Relaxed structures: Sr2PtPd3

Biaxial strain was applied to Sr2PtPd3 in the (10-10) plane. Positive strain is tensile. Indices refer to the conventional cell of the ordered crystal (R-3m). On the cubic axes of the simpler crystal in which Pd and Pt aren't told apart, (10-10) is of the type {211}. The atoms and the rest of the lattice relaxed, so that the only stress is the imposed one.

Sr2PtPd3 (R-3m), relaxed in vdW-DF3-opt2 (Quantum ESPRESSO):
{"group": "R-3m", "cell": {"a": 5.541, "c": 13.509}, "sites": [["Pd", "9d", 0, 0.5, 0.5], ["Pt", "3a", 0, 0, 0], ["Sr", "6c", 0, 0, 0.3742]]}

Sr2PtPd3 (R-3m), -1.6% biaxial strain in the (10-10) plane, relaxed in r2SCAN (our DFT code):
{"group": "C2/m", "cell": {"a": 9.49, "b": 5.465, "c": 5.491, "beta": 123.53}, "sites": [["Pd", "2c", 0, 0, 0.5], ["Pd", "4e", 0.25, 0.25, 0], ["Pt", "2a", 0, 0, 0], ["Sr", "4i", 0.1254, 0.5, 0.3717]]}

Sr2PtPd3 (R-3m), -1.6% biaxial strain in the (10-10) plane, relaxed in PBEsol (our DFT code):
{"group": "C2/m", "cell": {"a": 9.387, "b": 5.415, "c": 5.436, "beta": 123.45}, "sites": [["Pd", "2c", 0, 0, 0.5], ["Pd", "4e", 0.25, 0.25, 0], ["Pt", "2a", 0, 0, 0], ["Sr", "4i", 0.1254, 0.5, 0.3723]]}

Sr2PtPd3 (R-3m), -1.6% biaxial strain in the (10-10) plane, relaxed in HSE06 (our DFT code):
{"group": "C2/m", "cell": {"a": 9.509, "b": 5.483, "c": 5.501, "beta": 123.45}, "sites": [["Pd", "2c", 0, 0, 0.5], ["Pd", "4e", 0.25, 0.25, 0], ["Pt", "2a", 0, 0, 0], ["Sr", "4i", 0.1255, 0.5, 0.371]]}

Sr2PtPd3 (R-3m), -0.8% biaxial strain in the (10-10) plane, relaxed in r2SCAN (our DFT code):
{"group": "C2/m", "cell": {"a": 9.538, "b": 5.509, "c": 5.515, "beta": 124.33}, "sites": [["Pd", "2c", 0, 0, 0.5], ["Pd", "4e", 0.25, 0.25, 0], ["Pt", "2a", 0, 0, 0], ["Sr", "4i", 0.1257, 0.5, 0.3729]]}

Sr2PtPd3 (R-3m), -0.8% biaxial strain in the (10-10) plane, relaxed in PBEsol (our DFT code):
{"group": "C2/m", "cell": {"a": 9.434, "b": 5.459, "c": 5.459, "beta": 124.25}, "sites": [["Pd", "2c", 0, 0, 0.5], ["Pd", "4e", 0.25, 0.25, 0], ["Pt", "2a", 0, 0, 0], ["Sr", "4i", 0.1256, 0.5, 0.3732]]}

Sr2PtPd3 (R-3m), -0.8% biaxial strain in the (10-10) plane, relaxed in HSE06 (our DFT code):
{"group": "C2/m", "cell": {"a": 9.556, "b": 5.527, "c": 5.525, "beta": 124.25}, "sites": [["Pd", "2c", 0, 0, 0.5], ["Pd", "4e", 0.25, 0.25, 0], ["Pt", "2a", 0, 0, 0], ["Sr", "4i", 0.1258, 0.5, 0.3725]]}

Sr2PtPd3 (R-3m), +0.8% biaxial strain in the (10-10) plane, relaxed in r2SCAN (our DFT code):
{"group": "C2/m", "cell": {"a": 9.548, "b": 5.598, "c": 5.564, "beta": 125.08}, "sites": [["Pd", "2c", 0, 0, 0.5], ["Pd", "4f", 0.25, 0.25, 0.5], ["Pt", "2a", 0, 0, 0], ["Sr", "4i", 0.1261, 0.5, 0.8769]]}

Sr2PtPd3 (R-3m), +0.8% biaxial strain in the (10-10) plane, relaxed in PBEsol (our DFT code):
{"group": "C2/m", "cell": {"a": 9.462, "b": 5.547, "c": 5.506, "beta": 125.13}, "sites": [["Pd", "2c", 0, 0, 0.5], ["Pd", "4f", 0.25, 0.25, 0.5], ["Pt", "2a", 0, 0, 0], ["Sr", "4i", 0.126, 0.5, 0.8767]]}

Sr2PtPd3 (R-3m), +0.8% biaxial strain in the (10-10) plane, relaxed in HSE06 (our DFT code):
{"group": "C2/m", "cell": {"a": 9.581, "b": 5.617, "c": 5.578, "beta": 125.16}, "sites": [["Pd", "2c", 0, 0, 0.5], ["Pd", "4f", 0.25, 0.25, 0.5], ["Pt", "2a", 0, 0, 0], ["Sr", "4i", 0.1263, 0.5, 0.8773]]}

Sr2PtPd3 (R-3m), +1.6% biaxial strain in the (10-10) plane, relaxed in r2SCAN (our DFT code):
{"group": "C2/m", "cell": {"a": 9.479, "b": 5.642, "c": 5.589, "beta": 124.8}, "sites": [["Pd", "2c", 0, 0, 0.5], ["Pd", "4f", 0.25, 0.25, 0.5], ["Pt", "2a", 0, 0, 0], ["Sr", "4i", 0.1263, 0.5, 0.876]]}

Sr2PtPd3 (R-3m), +1.6% biaxial strain in the (10-10) plane, relaxed in PBEsol (our DFT code):
{"group": "C2/m", "cell": {"a": 9.395, "b": 5.591, "c": 5.531, "beta": 124.85}, "sites": [["Pd", "2c", 0, 0, 0.5], ["Pd", "4f", 0.25, 0.25, 0.5], ["Pt", "2a", 0, 0, 0], ["Sr", "4i", 0.1261, 0.5, 0.876]]}

Sr2PtPd3 (R-3m), +1.6% biaxial strain in the (10-10) plane, relaxed in vdW-DF3-opt2 (Quantum ESPRESSO):
{"group": "C2/m", "cell": {"a": 9.459, "b": 5.629, "c": 5.572, "beta": 124.82}, "sites": [["Pd", "2c", 0, 0, 0.5], ["Pd", "4f", 0.25, 0.25, 0.5], ["Pt", "2a", 0, 0, 0], ["Sr", "4i", 0.1261, 0.5, 0.8758]]}

Sr2PtPd3 (R-3m), +1.6% biaxial strain in the (10-10) plane, relaxed in r2SCAN+SOC (our DFT code):
{"group": "C2/m", "cell": {"a": 9.486, "b": 5.647, "c": 5.581, "beta": 124.88}, "sites": [["Pd", "2c", 0, 0, 0.5], ["Pd", "4f", 0.25, 0.25, 0.5], ["Pt", "2a", 0, 0, 0], ["Sr", "4i", 0.1264, 0.5, 0.8764]]}

Sr2PtPd3 (R-3m), +1.6% biaxial strain in the (10-10) plane, relaxed in HSE06 (our DFT code):
{"group": "C2/m", "cell": {"a": 9.515, "b": 5.661, "c": 5.606, "beta": 124.92}, "sites": [["Pd", "2c", 0, 0, 0.5], ["Pd", "4f", 0.25, 0.25, 0.5], ["Pt", "2a", 0, 0, 0], ["Sr", "4i", 0.1266, 0.5, 0.8763]]}

Sr2PtPd3 (R-3m), +1.6% biaxial strain in the (10-10) plane, other dimensions held, relaxed in r2SCAN (our DFT code):
{"group": "C2/m", "cell": {"a": 9.619, "b": 5.642, "c": 5.598, "beta": 124.94}, "sites": [["Pd", "2c", 0, 0, 0.5], ["Pd", "4f", 0.25, 0.25, 0.5], ["Pt", "2a", 0, 0, 0], ["Sr", "4i", 0.1263, 0.5, 0.877]]}

Sr2PtPd3 (R-3m), +1.6% biaxial strain in the (10-10) plane, other dimensions held, relaxed in PBEsol (our DFT code):
{"group": "C2/m", "cell": {"a": 9.532, "b": 5.591, "c": 5.541, "beta": 124.99}, "sites": [["Pd", "2c", 0, 0, 0.5], ["Pd", "4f", 0.25, 0.25, 0.5], ["Pt", "2a", 0, 0, 0], ["Sr", "4i", 0.1262, 0.5, 0.8769]]}

Sr2PtPd3 (R-3m), +1.6% biaxial strain in the (10-10) plane, other dimensions held, relaxed in HSE06 (our DFT code):
{"group": "C2/m", "cell": {"a": 9.651, "b": 5.661, "c": 5.611, "beta": 124.99}, "sites": [["Pd", "2c", 0, 0, 0.5], ["Pd", "4f", 0.25, 0.25, 0.5], ["Pt", "2a", 0, 0, 0], ["Sr", "4i", 0.1266, 0.5, 0.8774]]}
